Relaxed point defects in La3SiO2N3 (Fmm2)

Each is one defect in a periodic cell, named by the atoms that it adds and removes. Nearby atoms may have rearranged, and its site needn't be the most stable one. Unless it was free, the lattice is the bulk crystal's, which may come from another functional.

La in place of one O atom (La25N24O15Si8, charge +3), loosely relaxed in r2SCAN:
72
Lattice="9.7009 0 0 0 11.1244 0 4.8505 5.5622 9.5548" pbc="T T T"
O 5.065 9.131 0.059
O 4.673 1.698 0.384
O 9.733 7.237 0.41
O 9.746 3.903 0.543
N 6.125 3.838 1.527
N 8.325 1.717 1.584
Si 4.725 2.822 1.599
N 3.406 3.899 1.63
N 3.51 7.227 1.617
Si 4.907 8.234 1.63
N 8.341 9.406 1.636
La 3.106 11.08 1.641
La 6.629 11.066 1.591
N 1.369 1.666 1.672
La 7.953 5.543 1.691
La 1.734 5.568 1.709
N 6.237 7.151 1.724
N 1.357 9.411 1.722
Si 9.708 2.712 1.799
Si 9.706 8.356 1.75
N 4.92 9.507 2.785
N 4.749 1.738 2.957
N 9.655 7.198 3.028
N 9.725 3.588 3.295
La 4.808 5.606 3.297
La 9.722 11.112 3.255
La 6.839 2.776 3.538
La 2.605 2.708 3.874
O 7.178 5.531 4.037
La 7.279 8.221 3.97
La 2.427 8.37 4.043
O 2.414 11.192 4.029
O 2.475 5.497 4.091
O 7.433 11.326 4.057
La 9.738 5.64 4.739
La 4.893 11.07 4.707
O 4.826 3.856 5.144
O 4.836 7.262 5.078
O 9.778 9.44 5.066
La 8.877 13.625 5.448
N 8.375 7.26 6.242
N 11.099 7.256 6.266
N 3.504 9.445 6.332
N 6.19 9.401 6.339
Si 4.832 8.339 6.403
Si 9.746 8.338 6.358
La 11.477 11.146 6.448
N 6.39 12.9 6.382
Si 4.952 13.867 6.447
La 6.636 5.505 6.488
La 12.814 5.52 6.503
La 7.947 10.871 6.489
N 3.64 12.749 6.46
N 11.113 15.005 7.039
N 8.435 15.113 7.28
N 9.635 12.643 7.683
N 4.826 7.284 7.757
N 9.735 9.355 7.751
N 4.906 14.961 7.816
Si 9.823 14.297 7.894
La 9.707 5.983 8.048
La 4.866 11.017 8.001
La 12.229 8.344 8.782
O 7.137 11.107 8.842
La 12.523 13.789 8.825
O 7.261 5.918 8.871
O 12.072 5.9 8.861
La 7.142 8.311 8.895
O 12.293 11.151 8.856
La 7.039 13.756 8.868
La 4.869 5.638 9.541
La 9.696 11.049 9.509

La in place of one O atom (La25N24O15Si8, charge +5), relaxed in r2SCAN:
72
Lattice="9.7009 0 0 0 11.1244 0 4.8505 5.5622 9.5548" pbc="T T T"
O 9.69 7.173 0.344
O 4.684 9.397 0.337
O 5.059 1.678 0.449
O 9.837 3.875 0.47
N 8.214 1.708 1.219
N 1.41 9.368 1.533
N 3.471 3.764 1.62
N 6.189 7.275 1.615
Si 9.761 8.255 1.635
N 8.375 9.322 1.64
La 6.621 11.127 1.647
Si 9.526 2.715 1.664
Si 4.914 2.83 1.662
N 6.177 3.978 1.73
La 1.749 5.49 1.717
La 7.948 5.566 1.691
Si 4.821 8.352 1.683
N 3.484 7.226 1.758
La 3.067 11.189 1.756
N 1.111 1.646 2.119
N 9.817 7.241 3.02
N 4.895 9.49 3.004
N 9.283 3.732 3.103
N 4.933 12.881 3.057
La 4.864 5.699 3.239
La 9.709 10.56 3.179
La 3.043 2.941 4.005
La 6.869 2.906 4.013
La 2.498 8.223 4.037
O 2.546 5.479 4.074
O 7.156 5.714 4.131
La 7.199 8.171 4.081
O 2.289 11.219 4.138
O 7.903 11.824 4.158
La 9.99 13.177 4.4
La 9.643 5.644 4.81
La 4.81 11.053 4.806
O 4.797 7.255 5.121
O 4.899 3.873 5.241
O 9.698 9.432 5.223
N 10.918 3.722 6.055
N 6.203 9.415 6.321
N 8.326 7.255 6.417
Si 4.823 8.356 6.44
N 3.491 9.436 6.367
La 12.767 5.535 6.511
N 11.05 7.214 6.456
Si 9.689 8.313 6.514
La 11.502 11.038 6.535
La 7.92 11.097 6.511
N 3.512 12.827 6.537
N 6.226 12.799 6.491
La 6.52 5.624 6.559
Si 4.889 13.86 6.61
N 8.3 4.03 6.911
Si 9.661 14.208 6.969
N 9.699 12.666 7.55
N 4.788 7.267 7.763
N 9.645 9.382 7.864
N 4.905 15.006 7.888
La 4.865 11.08 8.079
La 9.63 5.768 8.202
La 7.261 8.422 8.725
O 11.965 5.227 8.797
La 12.15 8.39 8.767
O 12.236 10.983 8.867
O 7.206 11.157 8.885
La 7.188 13.847 8.903
La 12.3 13.907 8.924
O 7.307 6.013 9.009
La 4.859 5.627 9.538
La 9.696 11.102 9.54

La in place of one O atom (La25N24O15Si8, charge -1), loosely relaxed in r2SCAN:
72
Lattice="9.7009 0 0 0 11.1244 0 4.8505 5.5622 9.5548" pbc="T T T"
La 4.867 5.545 0.02
La 0.043 11.059 0.05
O 9.345 7.175 0.317
O 5.264 1.901 0.43
O 5.039 9.461 0.394
O 9.807 3.898 0.467
N 1.311 9.133 1.054
N 6.414 7.198 1.316
La 3.193 0.976 1.529
N 8.252 1.796 1.558
N 3.684 7.272 1.566
Si 5.128 8.251 1.596
Si 9.652 8.279 1.61
N 3.498 3.763 1.667
La 1.791 5.648 1.722
La 8.033 5.551 1.704
La 6.628 11.109 1.736
Si 9.61 2.817 1.803
Si 5.032 2.947 1.819
N 8.438 9.481 1.798
N 6.23 4.104 1.941
N 1.188 1.732 2.009
La 2.853 9.621 2.673
N 9.762 7.215 2.968
N 5.365 9.14 3.047
N 9.568 3.932 3.117
N 5.084 12.886 3.074
La 4.856 5.728 3.369
La 9.85 11.014 3.361
La 7.225 2.707 4.028
La 7.424 8.345 3.998
O 2.466 5.547 4.134
O 7.161 5.832 4.134
O 7.5 11.232 4.09
La 2.321 2.892 4.168
La 4.745 11.049 4.648
La 9.599 5.538 4.806
La 11.832 8.096 4.815
O 4.758 3.884 5.143
O 9.826 12.827 5.185
O 4.742 7.212 5.298
O 9.642 9.335 5.306
N 6.104 12.769 6.343
N 11.007 3.941 6.436
La 7.919 11.177 6.443
N 3.392 12.815 6.427
Si 4.784 13.868 6.44
N 8.303 3.833 6.467
La 6.55 5.557 6.508
N 8.26 7.198 6.524
N 3.466 9.414 6.514
N 6.175 9.441 6.512
La 11.374 11.132 6.539
Si 9.704 13.932 6.505
La 12.843 5.487 6.592
Si 4.821 8.356 6.553
Si 9.529 8.312 6.687
N 10.926 7.262 6.827
N 9.742 12.81 7.809
N 4.826 14.991 7.754
N 4.826 7.266 7.892
N 9.334 9.502 7.87
La 4.779 11.146 8.028
La 9.695 5.548 8.156
La 7.122 8.469 8.624
La 7.283 13.838 8.712
O 12.151 10.818 8.805
La 12.126 13.932 8.815
O 12.112 5.398 8.882
O 7.335 5.75 8.852
La 12.228 8.312 8.884
O 7.097 11.298 8.862

La in place of one O atom (La25N24O15Si8, charge +2, atomic moments summing to 0.5 μB), loosely relaxed in r2SCAN:
72
Lattice="9.7009 0 0 0 11.1244 0 4.8505 5.5622 9.5548" pbc="T T T"
La 0.023 0.072 0.018
O 5.013 9.115 0.035
O 4.739 1.677 0.411
O 9.722 7.233 0.417
O 9.756 3.87 0.459
N 8.333 1.724 1.583
Si 4.739 2.827 1.609
N 3.417 3.898 1.561
N 6.135 3.853 1.567
Si 4.9 8.235 1.628
N 8.334 9.411 1.628
La 6.633 11.082 1.598
N 1.37 1.679 1.728
La 1.717 5.55 1.704
La 7.971 5.539 1.694
N 3.503 7.225 1.659
N 6.234 7.158 1.704
Si 9.705 8.37 1.75
N 1.351 9.425 1.674
La 3.103 11.09 1.65
Si 9.709 2.736 1.779
N 4.936 9.52 2.764
N 4.733 1.763 2.987
N 9.681 7.231 3.043
N 9.679 3.772 3.16
La 4.811 5.62 3.298
La 9.717 11.182 3.335
La 6.859 2.769 3.583
La 2.612 2.783 3.901
O 7.171 5.612 4.05
La 7.3 8.243 3.974
La 2.4 8.411 4.025
O 2.435 10.951 4.03
O 7.377 11.337 4.038
O 2.478 5.362 4.098
La 4.884 11.058 4.706
La 9.725 5.618 4.76
O 4.753 7.288 5.062
O 9.715 9.422 5.09
O 4.881 3.875 5.167
La 9.047 13.558 5.354
N 8.37 7.248 6.296
N 11.102 7.264 6.277
N 6.196 9.379 6.31
Si 4.829 8.332 6.412
Si 9.735 8.332 6.382
N 3.516 9.455 6.44
La 11.469 11.15 6.429
N 3.607 12.769 6.405
N 6.352 12.861 6.409
La 6.64 5.497 6.496
La 12.822 5.523 6.506
La 7.937 10.9 6.494
Si 4.94 13.861 6.452
N 11.104 15.017 7.041
N 8.424 15.096 7.218
N 4.856 7.236 7.733
N 9.663 12.624 7.664
N 9.73 9.342 7.78
N 4.895 14.938 7.834
Si 9.8 14.285 7.856
La 4.856 11.029 8.001
La 9.714 5.963 8.058
La 12.243 8.347 8.776
O 7.139 11.123 8.844
La 12.5 13.795 8.844
O 7.283 5.905 8.889
O 12.088 5.891 8.857
La 7.163 8.305 8.87
O 12.287 11.167 8.852
La 7.03 13.757 8.855
La 9.704 11.051 9.521

La in place of one O atom (La25N24O15Si8, charge +4, atomic moments summing to 0.5 μB), loosely relaxed in r2SCAN:
72
Lattice="9.7009 0 0 0 11.1244 0 4.8505 5.5622 9.5548" pbc="T T T"
O 5.083 9.107 0.086
O 4.643 1.701 0.365
O 9.739 7.233 0.407
O 9.745 3.908 0.579
N 6.11 3.832 1.502
N 8.312 1.716 1.589
Si 4.709 2.82 1.582
N 3.392 3.896 1.622
N 3.517 7.218 1.628
N 8.344 9.412 1.622
La 6.618 11.035 1.561
La 3.106 11.081 1.635
N 1.362 1.653 1.654
La 7.95 5.531 1.695
La 1.741 5.584 1.7
Si 4.91 8.22 1.664
Si 9.7 8.352 1.742
N 1.358 9.401 1.72
Si 9.706 2.699 1.816
N 6.243 7.139 1.808
N 4.909 9.51 2.797
N 4.745 1.732 2.935
N 9.627 7.199 3.023
La 9.724 11.085 3.233
La 4.811 5.577 3.316
N 9.731 3.506 3.35
La 6.838 2.733 3.468
La 2.591 2.728 3.858
La 7.277 8.282 3.965
La 2.443 8.377 4.037
O 2.389 11.215 4.034
O 7.431 11.293 4.038
O 7.22 5.296 4.098
O 2.469 5.498 4.077
La 9.748 5.661 4.723
La 4.887 11.088 4.699
O 4.77 3.859 5.143
O 4.889 7.265 5.078
O 9.77 9.47 5.06
La 8.86 13.668 5.539
N 8.367 7.275 6.211
N 11.092 7.269 6.24
Si 9.744 8.352 6.341
N 3.504 9.448 6.316
N 6.184 9.431 6.349
N 6.447 12.984 6.311
Si 4.837 8.35 6.399
La 11.496 11.137 6.445
Si 4.965 13.879 6.433
La 12.804 5.529 6.494
La 6.608 5.56 6.502
La 7.946 10.857 6.489
N 3.679 12.729 6.488
N 11.125 15.013 7.063
N 8.454 15.118 7.305
N 9.732 9.364 7.739
N 9.655 12.652 7.669
N 4.829 7.297 7.753
N 4.918 14.962 7.815
Si 9.85 14.304 7.938
La 9.698 6.004 8.026
La 4.861 11.001 8.028
La 12.222 8.349 8.787
O 7.138 11.125 8.824
La 12.562 13.785 8.802
O 7.255 5.914 8.861
O 12.061 5.927 8.85
La 7.128 8.309 8.928
O 12.286 11.149 8.859
La 7.03 13.781 8.884
La 4.86 5.652 9.529
La 9.69 11.057 9.506

La in place of one N atom (La25N23O16Si8, charge +2), loosely relaxed in r2SCAN:
72
Lattice="9.7009 0 0 0 11.1244 0 4.8505 5.5622 9.5548" pbc="T T T"
La 4.932 5.564 0.006
O 5.12 1.648 0.428
O 8.915 3.944 0.386
O 0.24 7.249 0.434
O 4.698 9.42 0.374
La 1.179 2.454 1.197
N 8.434 1.53 1.607
N 3.641 3.746 1.649
La 1.809 5.566 1.722
La 8.011 6.049 1.716
N 3.435 7.201 1.708
N 6.078 7.274 1.675
Si 4.738 8.339 1.718
N 8.379 9.292 1.717
N 1.443 9.49 1.708
La 6.574 10.993 1.73
Si 5.027 2.711 1.765
Si 8.217 3.2 1.755
N 6.515 3.713 1.772
Si 9.85 8.379 1.768
La 3.106 11.253 1.774
N 9.207 3.912 2.958
N 4.723 9.466 3.011
N 9.897 7.229 3.065
N 5 12.772 3.114
La 4.907 5.58 3.326
La 9.732 11.179 3.328
La 2.441 8.381 3.985
O 2.553 5.28 4.068
O 7.162 5.873 4.137
O 7.377 11.058 4.121
La 7.333 8.359 4.172
O 2.393 11.161 4.17
La 2.7 2.744 4.337
La 7.181 2.648 4.381
La 9.695 5.482 4.735
La 4.873 11.033 4.818
O 9.864 9.426 5.102
O 5.061 3.827 5.224
O 4.73 7.246 5.178
O 9.536 12.843 5.217
N 11.193 7.182 6.336
N 8.487 7.28 6.348
La 12.847 5.475 6.433
Si 9.885 8.29 6.361
N 6.25 9.318 6.399
N 11.016 3.81 6.495
La 6.583 5.617 6.531
Si 4.827 8.325 6.524
La 8.023 11.114 6.486
La 11.468 11.133 6.489
N 6.284 12.728 6.508
N 3.577 12.843 6.459
Si 9.632 13.915 6.545
N 8.294 3.909 6.554
N 3.527 9.479 6.557
Si 4.968 13.837 6.569
N 9.903 9.376 7.729
N 4.746 7.193 7.823
N 9.641 12.781 7.843
N 5.006 14.951 7.845
La 9.699 5.517 8.104
La 4.857 11.037 8.169
La 7.707 8.397 8.38
La 12.123 8.143 8.551
La 12.043 13.895 8.674
O 12.027 5.42 8.812
O 7.296 11.106 8.837
O 12.186 11.503 8.848
O 7.346 5.979 8.915
La 7.301 13.793 8.862
La 14.495 16.497 9.536

La in place of one N atom (La25N23O16Si8, charge +4, atomic moments summing to 1.2 μB), loosely relaxed in r2SCAN:
72
Lattice="9.7009 0 0 0 11.1244 0 4.8505 5.5622 9.5548" pbc="T T T"
O 5.113 1.588 0.407
O 8.948 3.89 0.352
O 0.284 7.239 0.409
O 4.729 9.396 0.383
N 6.459 3.74 1.619
N 3.467 7.149 1.627
N 8.381 1.527 1.703
Si 5.035 2.663 1.723
Si 8.114 3.199 1.677
N 3.591 3.614 1.677
La 1.843 5.553 1.729
La 8.039 6.052 1.691
Si 4.739 8.318 1.727
Si 9.881 8.367 1.735
N 8.432 9.305 1.665
N 1.478 9.493 1.748
La 6.606 10.96 1.699
La 3.196 11.098 1.74
La 1.081 2.546 1.81
N 6.107 7.295 1.782
N 9.075 3.932 2.909
N 9.899 7.206 3.034
N 4.628 9.457 3.023
N 5.122 12.765 3.101
La 4.971 5.573 3.306
La 9.62 10.991 3.36
O 2.157 11.873 3.809
La 2.452 8.171 4.026
O 2.638 5.494 4.088
O 7.185 5.786 4.146
O 7.337 10.895 4.148
La 7.236 8.309 4.191
La 7.217 2.666 4.364
La 2.951 2.874 4.399
La 9.704 5.453 4.721
La 4.933 11.05 4.803
O 4.815 7.253 5.129
O 9.981 9.416 5.116
O 9.405 12.839 5.21
O 5.103 3.82 5.278
N 11.144 7.15 6.382
N 8.44 7.31 6.361
Si 9.857 8.292 6.386
N 6.193 9.349 6.431
N 3.456 9.495 6.368
La 11.471 11.225 6.431
La 12.879 5.52 6.478
La 6.603 5.596 6.523
Si 4.785 8.35 6.461
La 8.021 11.083 6.514
N 3.647 12.824 6.503
Si 9.635 13.902 6.536
N 11.061 14.881 6.456
N 8.33 3.938 6.58
N 6.341 12.739 6.591
Si 5.028 13.842 6.647
N 9.849 9.385 7.74
N 4.673 7.237 7.764
N 9.634 12.751 7.829
N 5.005 14.992 7.895
La 9.724 5.516 8.087
La 4.836 11.044 8.142
La 7.567 8.373 8.413
La 12.069 8.207 8.488
La 12.114 13.926 8.672
O 12.055 5.417 8.809
O 12.168 11.476 8.805
O 7.223 10.876 8.878
La 7.329 13.812 8.855
O 7.345 5.984 8.97
La 9.805 11.096 9.537
La 4.853 16.638 9.536

La in place of one N atom (La25N23O16Si8, charge +6), loosely relaxed in r2SCAN:
72
Lattice="9.7009 0 0 0 11.1244 0 4.8505 5.5622 9.5548" pbc="T T T"
La 4.929 5.508 0.036
O 5.109 1.608 0.429
O 8.807 3.961 0.364
O 0.316 7.291 0.442
O 4.869 9.391 0.399
La 1.023 2.701 1.334
N 8.465 1.533 1.608
N 3.465 7.202 1.604
Si 8.1 3.192 1.746
N 3.564 3.651 1.688
La 1.868 5.683 1.733
La 8.061 6.052 1.717
Si 4.786 8.311 1.744
N 8.399 9.302 1.695
La 6.628 11 1.72
La 3.278 11.058 1.705
Si 4.975 2.649 1.776
N 6.441 3.688 1.803
N 6.105 7.233 1.804
Si 9.878 8.398 1.791
N 1.434 9.58 1.834
N 9.223 3.88 2.88
O 1.769 12.403 2.957
N 9.919 7.222 3.069
N 4.656 9.422 3.056
N 4.968 12.703 3.123
La 4.984 5.527 3.342
La 9.619 11.042 3.388
O 2.593 5.381 4.086
La 2.492 8.169 4.109
O 7.209 5.779 4.164
La 7.256 8.299 4.175
O 7.361 11.036 4.169
La 2.806 2.855 4.32
La 7.231 2.64 4.444
La 9.701 5.465 4.74
La 4.98 11.009 4.844
O 10.073 9.45 5.131
O 5.083 3.797 5.246
O 4.782 7.186 5.235
O 9.518 12.798 5.266
N 8.501 7.302 6.317
N 3.607 12.761 6.33
N 11.193 7.14 6.373
Si 9.92 8.295 6.371
N 6.259 9.315 6.366
N 3.499 9.477 6.429
La 12.877 5.46 6.488
La 6.606 5.582 6.523
Si 4.839 8.341 6.523
La 8.025 11.078 6.548
N 11.051 14.881 6.546
N 8.318 3.903 6.559
La 11.452 11.178 6.569
N 6.311 12.738 6.631
Si 4.955 13.807 6.587
Si 9.642 13.882 6.579
N 9.893 9.363 7.753
N 4.844 7.307 7.913
N 9.551 12.745 7.892
N 4.878 14.946 7.853
La 9.761 5.51 8.083
La 4.829 11.06 8.149
La 7.672 8.323 8.313
La 12.104 8.134 8.537
O 12.083 5.463 8.823
O 12.144 11.527 8.82
La 7.334 13.853 8.811
La 12.035 13.941 8.772
O 7.135 10.729 8.911
O 7.359 5.877 8.976
La 4.843 16.507 9.514

La in place of one N atom (La25N23O16Si8, charge -2), loosely relaxed in r2SCAN:
72
Lattice="9.7009 0 0 0 11.1244 0 4.8505 5.5622 9.5548" pbc="T T T"
La 4.818 5.467 0.01
La 0.021 11.08 0.043
O 9.816 7.253 0.378
O 4.852 9.367 0.356
O 5.093 1.72 0.471
O 9.518 3.885 0.55
La 1.987 2.251 0.941
N 3.441 7.191 1.644
N 8.368 9.356 1.645
N 6.249 3.929 1.713
La 1.68 5.471 1.715
La 7.926 5.635 1.738
N 6.155 7.264 1.663
Si 4.79 8.285 1.694
Si 9.761 8.335 1.717
N 1.398 9.417 1.704
La 6.599 11.077 1.744
N 8.234 1.65 1.789
Si 4.976 2.777 1.82
La 3.259 11.11 1.793
N 3.6 3.824 1.947
Si 9.419 2.876 2.025
N 9.769 7.224 3.034
N 4.745 9.393 3.015
N 5.041 12.77 3.12
N 9.051 4.019 3.22
La 4.793 5.589 3.307
La 9.77 11.122 3.283
La 2.402 8.357 3.937
La 7.29 8.336 3.955
La 2.545 2.734 4.105
La 7.175 2.77 4.09
O 2.407 5.38 4.099
O 7.424 11.028 4.116
O 2.427 11.119 4.135
O 7.043 5.877 4.17
La 9.688 5.573 4.827
La 4.846 11.084 4.819
O 4.488 7.253 5.147
O 10.025 9.41 5.105
O 4.959 3.857 5.226
O 9.712 12.871 5.209
N 8.504 7.329 6.241
N 6.09 9.342 6.159
Si 4.688 8.339 6.443
Si 9.916 8.34 6.417
La 7.994 11.249 6.428
N 8.304 3.908 6.472
La 6.561 5.528 6.488
La 12.819 5.504 6.512
N 11.173 7.191 6.538
La 11.425 11.157 6.499
N 6.22 12.792 6.548
N 3.514 12.852 6.489
N 3.437 9.502 6.59
Si 4.882 13.878 6.57
Si 9.649 13.944 6.562
N 11.008 14.993 6.665
N 9.845 9.449 7.733
N 4.802 7.255 7.778
N 9.562 12.782 7.841
La 7.375 8.5 7.902
N 4.888 15.015 7.861
La 9.723 5.588 8.132
La 4.809 11.112 8.13
O 7.384 5.447 8.826
O 7.178 10.961 8.778
O 12.079 5.565 8.91
La 12.185 8.287 8.871
O 12.182 11.301 8.875
La 7.28 13.935 8.874
La 12.06 13.888 8.869

La in place of one N atom (La25N23O16Si8, charge +3, atomic moments summing to 0.5 μB), loosely relaxed in r2SCAN:
72
Lattice="9.7009 0 0 0 11.1244 0 4.8505 5.5622 9.5548" pbc="T T T"
La 4.959 5.583 0.009
O 5.144 1.617 0.425
O 8.794 3.961 0.36
O 4.673 9.414 0.392
O 0.266 7.259 0.452
La 1.006 2.484 0.934
N 8.397 1.553 1.583
N 3.588 3.676 1.582
La 1.831 5.538 1.728
La 8.03 6.075 1.718
N 3.441 7.181 1.724
N 6.082 7.273 1.684
Si 4.74 8.324 1.733
N 1.456 9.51 1.725
La 6.598 10.974 1.736
Si 5 2.688 1.751
Si 8.14 3.222 1.758
N 6.449 3.73 1.797
Si 9.881 8.37 1.798
N 8.411 9.288 1.776
La 3.164 11.153 1.769
N 9.156 3.936 2.93
N 4.728 9.448 3.032
N 9.948 7.213 3.08
N 4.966 12.759 3.109
La 4.94 5.577 3.345
La 9.717 11.183 3.339
La 2.453 8.331 4.031
O 2.581 5.261 4.061
O 7.377 11.08 4.122
O 2.372 11.271 4.136
O 7.163 5.887 4.163
La 7.333 8.356 4.192
La 2.718 2.71 4.263
La 7.173 2.658 4.391
La 9.693 5.459 4.733
La 4.888 11.023 4.832
O 9.875 9.425 5.095
O 5.039 3.822 5.215
O 4.741 7.225 5.24
O 9.513 12.864 5.197
N 11.207 7.176 6.32
La 12.85 5.468 6.433
N 8.501 7.279 6.368
Si 9.898 8.285 6.353
N 6.266 9.331 6.406
N 3.571 12.847 6.438
N 11.026 3.811 6.466
N 3.534 9.483 6.549
La 8.036 11.123 6.487
La 11.475 11.127 6.479
N 6.282 12.731 6.504
Si 9.638 13.924 6.532
N 8.296 3.918 6.575
La 6.593 5.639 6.566
Si 4.845 8.337 6.561
Si 4.962 13.833 6.559
N 9.929 9.372 7.727
N 9.669 12.787 7.828
N 5.002 14.95 7.831
N 4.785 7.243 7.905
La 9.703 5.515 8.102
La 4.865 11.044 8.186
La 7.768 8.461 8.41
La 12.098 8.126 8.547
La 12.031 13.889 8.643
O 12.033 5.387 8.809
O 7.334 11.155 8.829
O 12.191 11.532 8.839
La 7.316 13.759 8.843
O 7.332 6.04 9.001
La 14.48 16.421 9.543

La in place of one N atom (La25N23O16Si8, charge +5, atomic moments summing to 0.4 μB), loosely relaxed in r2SCAN:
72
Lattice="9.7009 0 0 0 11.1244 0 4.8505 5.5622 9.5548" pbc="T T T"
La 4.943 5.513 0.04
O 5.086 1.612 0.435
O 8.698 3.997 0.358
O 4.891 9.386 0.412
O 0.32 7.299 0.454
La 0.947 2.779 1.114
N 8.429 1.555 1.538
N 3.47 7.221 1.62
N 3.585 3.714 1.663
La 8.072 6.055 1.725
N 8.399 9.3 1.732
La 3.278 11.04 1.743
La 6.64 11.012 1.742
Si 4.943 2.658 1.782
Si 8.056 3.197 1.765
La 1.888 5.689 1.77
N 6.106 7.192 1.771
Si 4.819 8.299 1.751
Si 9.881 8.396 1.813
N 1.433 9.57 1.833
N 6.403 3.679 1.868
O 1.666 12.527 2.632
N 9.171 3.897 2.88
N 9.934 7.217 3.085
N 4.765 9.388 3.077
N 4.875 12.696 3.118
La 4.974 5.523 3.359
La 9.687 11.11 3.391
O 2.581 5.256 4.094
La 2.502 8.276 4.132
La 2.755 2.747 4.249
O 7.202 5.819 4.174
La 7.291 8.309 4.167
O 7.385 11.156 4.161
La 7.22 2.628 4.465
La 9.712 5.444 4.739
La 4.955 11 4.856
O 9.953 9.427 5.126
O 5.081 3.785 5.241
O 4.757 7.156 5.308
O 9.622 12.803 5.255
N 11.216 7.146 6.34
N 6.303 9.299 6.32
N 8.527 7.245 6.35
Si 9.919 8.271 6.362
N 3.592 12.775 6.376
N 8.317 3.88 6.523
La 12.863 5.425 6.462
La 6.616 5.587 6.536
N 3.537 9.457 6.51
La 8.014 11.07 6.54
Si 4.885 8.338 6.567
La 11.457 11.144 6.558
Si 4.943 13.814 6.59
Si 9.65 13.873 6.582
N 11.042 14.889 6.592
N 6.298 12.739 6.65
N 9.912 9.34 7.749
N 4.889 14.969 7.848
N 9.51 12.738 7.89
N 4.952 7.369 8.005
La 9.767 5.489 8.091
La 4.812 11.087 8.153
La 7.752 8.302 8.332
La 12.114 8.097 8.537
O 12.101 5.474 8.819
O 12.15 11.566 8.831
La 7.332 13.872 8.819
La 12.049 13.93 8.769
O 7.094 10.673 8.925
O 7.391 5.803 8.97
La 4.865 16.496 9.543

La in place of one N atom (La25N23O16Si8, charge -1, atomic moments summing to 0.6 μB), loosely relaxed in r2SCAN:
72
Lattice="9.7009 0 0 0 11.1244 0 4.8505 5.5622 9.5548" pbc="T T T"
La 4.818 5.463 0.007
La 0.017 11.049 0.024
O 9.832 7.239 0.387
O 4.838 9.371 0.356
O 5.071 1.715 0.475
O 9.512 3.91 0.547
La 2.006 2.211 0.93
N 3.433 7.187 1.637
N 6.141 7.255 1.641
N 8.365 9.35 1.644
N 8.297 1.637 1.739
N 6.237 3.933 1.71
La 1.69 5.48 1.726
La 7.912 5.65 1.74
Si 4.784 8.282 1.692
Si 9.763 8.332 1.721
N 1.397 9.416 1.698
La 6.61 11.084 1.743
Si 4.973 2.776 1.821
La 3.259 11.088 1.814
N 3.575 3.801 1.938
Si 9.42 2.909 2.026
N 9.775 7.214 3.035
N 4.747 9.385 3.017
N 5.036 12.77 3.122
N 9.016 4.039 3.214
La 4.785 5.585 3.312
La 9.774 11.137 3.287
La 2.394 8.344 3.95
La 7.297 8.333 3.947
La 7.167 2.777 4.082
O 2.409 5.352 4.106
O 7.425 11.058 4.111
La 2.579 2.729 4.165
O 7.026 5.895 4.164
O 2.432 11.112 4.153
La 9.692 5.571 4.832
La 4.855 11.077 4.819
O 4.463 7.248 5.144
O 10.025 9.416 5.103
O 4.975 3.845 5.224
O 9.698 12.878 5.217
N 6.105 9.31 6.133
N 8.491 7.338 6.234
Si 4.685 8.331 6.437
Si 9.913 8.337 6.41
La 8.009 11.276 6.421
N 8.299 3.92 6.495
La 6.562 5.525 6.482
La 12.818 5.499 6.515
N 11.173 7.194 6.529
La 11.432 11.157 6.503
N 3.529 12.843 6.479
N 6.231 12.77 6.549
N 3.453 9.513 6.609
Si 4.898 13.868 6.568
Si 9.645 13.952 6.573
N 11.007 14.992 6.67
N 9.819 9.449 7.724
N 4.801 7.247 7.769
N 9.553 12.781 7.846
La 7.38 8.52 7.89
N 4.919 15.005 7.854
La 9.713 5.605 8.142
La 4.805 11.117 8.144
O 7.37 5.575 8.83
O 7.188 10.942 8.788
O 12.074 5.567 8.909
La 12.199 8.269 8.875
O 12.178 11.317 8.873
La 7.28 13.912 8.881
La 12.04 13.883 8.867

Si in place of one O atom (La24N24O15Si9, charge +2), relaxed in r2SCAN:
72
Lattice="9.7009 0 0 0 11.1244 0 4.8505 5.5622 9.5548" pbc="T T T"
O 5.052 1.707 0.391
O 9.714 7.23 0.398
O 4.652 9.41 0.416
O 9.667 3.898 0.546
N 8.275 1.597 1.548
N 3.541 3.821 1.606
N 6.212 7.273 1.609
N 1.406 9.417 1.645
N 1.324 1.68 1.707
Si 9.621 2.658 1.727
Si 4.939 2.811 1.672
N 6.243 3.926 1.737
La 1.77 5.533 1.744
La 7.963 5.547 1.736
Si 4.817 8.307 1.713
Si 9.762 8.326 1.723
N 8.385 9.365 1.679
La 3.116 11.143 1.712
La 6.595 11.062 1.677
N 3.49 7.188 1.757
N 9.789 7.209 3.036
N 4.937 12.813 3.015
N 4.897 9.387 3.056
N 9.453 3.639 3.197
La 4.867 5.649 3.307
La 9.754 10.985 3.252
La 2.867 2.79 3.932
La 6.989 2.778 3.998
La 7.275 8.365 3.999
O 2.544 5.416 4.075
O 7.184 5.65 4.13
La 2.47 8.384 4.076
O 2.445 11.006 4.061
O 7.383 10.952 4.074
Si 9.912 13.688 4.548
La 9.644 5.674 4.816
La 4.885 11.017 4.796
O 4.936 3.846 5.197
O 4.71 7.26 5.198
O 9.835 9.435 5.169
N 10.791 3.545 5.845
N 8.386 7.296 6.4
La 11.464 11.268 6.439
N 6.273 12.785 6.426
La 12.774 5.482 6.478
La 6.538 5.687 6.543
N 11.095 7.191 6.476
Si 9.761 8.337 6.495
Si 4.746 8.367 6.525
N 6.149 9.387 6.527
N 3.438 9.498 6.457
La 7.961 11.076 6.482
N 3.553 12.863 6.555
Si 4.944 13.877 6.561
Si 9.381 14.032 6.687
N 8.241 4.101 6.988
N 9.58 12.747 7.747
N 4.624 7.241 7.822
N 9.754 9.438 7.815
N 4.987 15.004 7.855
La 4.859 11.106 8.092
La 9.634 5.677 8.17
O 11.955 5.1 8.746
La 12.127 8.446 8.745
O 7.31 5.964 8.928
La 7.248 8.387 8.866
O 7.178 11.116 8.897
O 12.217 11.102 8.873
La 7.226 13.865 8.901
La 12.281 13.853 8.994
La 9.71 11.107 9.543
La 4.852 5.581 9.55
